Relaxed surfaces of NZr2Rh2 (P-3m1)

Miller indices refer to the conventional cell with roughly a = 3.3 Å, c = 8.2 Å. A slab's termination, or an adsorbate's site, needn't be the most stable one. Unless it was free, the lattice is the bulk crystal's, which may come from another functional.

A (0001) slab (2 N, 4 Rh and 4 Zr atoms), relaxed in r2SCAN:
10
Lattice="3.1898 0 0 -1.5949 2.7625 0 0 0 30.26" pbc="T T F"
Rh 0 1.842 7.553
Zr 1.595 0.921 9.444
N 0 0 10.791
Zr 0 1.842 12.171
Rh 1.595 0.921 14.106
Rh 0 1.842 16.154
Zr 1.595 0.921 18.089
N 0 0 19.469
Zr 0 1.842 20.816
Rh 1.595 0.921 22.707
